Relaxed structures from a DFT study of Pd on Al's site in Al2O3 (R-3c)

They can include metastable forms and reference structures, such as a clean host or a free molecule. Learned potentials proposed many of the starting structures, and made any amorphous part.

A periodic cell (Al75O114Pd, charge -2, net moment 1 μB), relaxed in HSE06:
190
Lattice="4.7596 10.9917 -4.3321 7.1393 -9.6178 -4.3321 -11.8989 -1.374 -4.3321" pbc="T T T"
Al 0.006 -0.001 -11.074
Al 0.001 -2.75 -10.611
Al -2.374 1.364 -10.588
Al 2.384 1.376 -10.584
O -3.109 -5.379 -9.753
O -0.924 -4.122 -9.767
O -3.111 -2.858 -9.76
O 1.652 -2.863 -9.768
O -0.725 -1.262 -9.772
O 4.029 -1.255 -9.756
O -3.311 -0.007 -9.763
O 1.463 0.002 -9.76
O -0.718 1.262 -9.758
O 6.207 0.002 -9.743
O 4.032 1.266 -9.741
O -3.088 2.839 -9.723
O 1.653 2.858 -9.744
O -0.908 4.118 -9.744
O -3.091 5.371 -9.737
Al -4.751 -5.489 -8.898
Al 0 -5.485 -8.906
Al -2.372 -1.376 -8.92
Al 2.372 -1.378 -8.914
Al 7.121 -1.373 -8.887
Al -4.748 2.728 -8.885
Al 0.006 2.738 -8.898
Al 4.766 2.749 -8.899
Al -2.382 6.867 -8.902
Al -4.746 -8.244 -8.424
Al -2.366 -4.114 -8.42
Al 2.366 -4.11 -8.416
Al -4.761 -0.005 -8.427
Al -0.005 -0.015 -8.419
Al 4.755 0 -8.425
Al 9.511 -0.012 -8.426
Al -2.384 4.114 -8.421
Al 2.378 4.134 -8.424
Al -4.762 8.255 -8.428
O -1.697 -0.068 -7.667
O -3.829 -9.61 -7.572
O -6.378 -8.377 -7.573
O -1.647 -8.355 -7.576
O -4.027 -6.758 -7.578
O 0.732 -6.764 -7.586
O -6.192 -5.492 -7.577
O -1.467 -5.527 -7.626
O 3.299 -5.488 -7.584
O -4.022 -4.232 -7.583
O 0.717 -4.241 -7.606
O 5.491 -4.234 -7.579
O -6.408 -2.639 -7.583
O -1.662 -2.624 -7.62
O 3.153 -2.625 -7.64
O 7.859 -2.638 -7.569
O -3.854 -1.374 -7.591
O 0.946 -1.374 -7.626
O 5.682 -1.372 -7.579
O 10.444 -1.378 -7.59
O -6.403 -0.106 -7.576
O 3.116 -0.1 -7.586
O 7.86 -0.106 -7.567
O -4.037 1.483 -7.578
O 0.725 1.478 -7.582
O 5.488 1.467 -7.575
O 10.249 1.477 -7.586
O -6.22 2.737 -7.562
O 3.296 2.745 -7.581
O 8.07 2.744 -7.581
O -1.455 2.751 -7.578
O -4.025 4.001 -7.566
O 0.725 3.994 -7.577
O 5.491 3.955 -7.571
O -6.408 5.609 -7.589
O -1.674 5.597 -7.574
O 3.104 5.605 -7.58
O 0.826 6.807 -7.588
O -3.841 6.872 -7.585
O -6.411 8.131 -7.592
O -1.657 8.129 -7.58
O -4.02 9.733 -7.568
Al -7.084 -6.888 -6.736
Al -2.376 -6.864 -6.735
Al 2.381 -6.868 -6.733
Al 4.757 -2.75 -6.739
Al -4.762 -2.749 -6.734
Al 9.518 -2.746 -6.742
Al -7.143 1.373 -6.735
Al -2.377 1.373 -6.743
Al 2.377 1.375 -6.731
Al 7.14 1.376 -6.738
Al -4.76 5.493 -6.74
Al -0.028 5.471 -6.738
Al 4.761 5.469 -6.741
Al -2.379 9.618 -6.736
Al -0.002 -2.729 -6.624
Al 2.368 -9.612 -6.258
Al -4.746 -5.488 -6.25
Al 0.001 -5.496 -6.276
Al 4.753 -5.492 -6.25
Al -7.136 -1.369 -6.258
Al -2.398 -1.362 -6.299
Al 2.393 -1.367 -6.287
Al 7.137 -1.371 -6.252
Al 4.761 2.737 -6.257
Al -9.514 2.754 -6.256
Al 7.171 6.801 -6.263
Al -2.387 6.87 -6.256
Al 2.328 6.884 -6.256
Al -4.763 2.746 -6.249
Al -0.002 2.737 -6.248
O -0.754 -1.319 -5.65
O 1.578 -2.78 -5.571
O -0.809 -4.075 -5.536
O 4.021 -9.724 -5.414
O 1.654 -8.139 -5.412
O 6.414 -8.117 -5.407
O -0.919 -6.88 -5.421
O 3.849 -6.884 -5.428
O -3.11 -5.612 -5.412
O 1.667 -5.63 -5.436
O 6.413 -5.599 -5.412
O -5.501 -4.011 -5.424
O 4.044 -4.01 -5.416
O -8.055 -2.746 -5.413
O -3.327 -2.74 -5.432
O 6.222 -2.747 -5.413
O -10.228 -1.459 -5.354
O -5.499 -1.483 -5.412
O 4.046 -1.478 -5.426
O -7.864 0.119 -5.411
O -3.128 0.122 -5.431
O 1.663 0.126 -5.424
O 6.406 0.11 -5.409
O -10.433 1.394 -5.397
O -5.683 1.373 -5.408
O -0.931 1.386 -5.414
O 3.84 1.379 -5.411
O -7.864 2.637 -5.42
O -3.113 2.641 -5.414
O 1.655 2.648 -5.422
O 6.413 2.626 -5.409
O -5.49 4.232 -5.421
O -0.735 4.231 -5.412
O 4.032 4.224 -5.414
O -3.305 5.492 -5.422
O 1.445 5.494 -5.407
O -0.749 6.755 -5.398
O 4.029 6.75 -5.431
O 6.425 8.346 -5.432
O 3.831 9.63 -5.426
O 6.238 5.458 -5.344
O 1.613 8.358 -5.349
Al 4.763 -8.245 -4.57
Al -2.348 -4.089 -4.575
Al 2.34 -4.097 -4.585
Al -0.013 -0.074 -4.59
Al -9.509 0.013 -4.556
Al -4.762 -0.001 -4.569
Al 4.755 0.001 -4.568
Al -2.389 4.126 -4.567
Al 2.381 4.125 -4.571
Al 4.763 8.243 -4.618
Al 2.393 -6.845 -4.075
Al -4.751 -2.761 -4.08
Al 4.756 -2.758 -4.095
Al -7.138 1.381 -4.091
Al -2.371 1.376 -4.1
Al 2.354 1.37 -4.079
Al -0.003 5.504 -4.091
Al 4.776 5.492 -4.095
Pd -0.002 -2.755 -3.814
O 3.25 -5.45 -3.256
O 3.122 -2.864 -3.252
O -1.467 0.01 -3.256
O -4.032 1.269 -3.254
O 3.115 5.387 -3.254
O 1.157 -4.457 -3.201
O -1.992 -2.869 -3.188
O -4.076 -1.237 -3.24
O 0.847 -0.987 -3.178
O -6.233 0.01 -3.244
O 3.331 0.018 -3.239
O 0.722 1.37 -3.246
O -1.661 2.874 -3.247
O 3.108 2.865 -3.247
O 0.925 4.148 -3.243
Al 2.4 -1.376 -2.404
Al -2.405 -1.345 -2.404
Al -0.006 2.784 -2.407
Al 0.032 0.047 -1.925
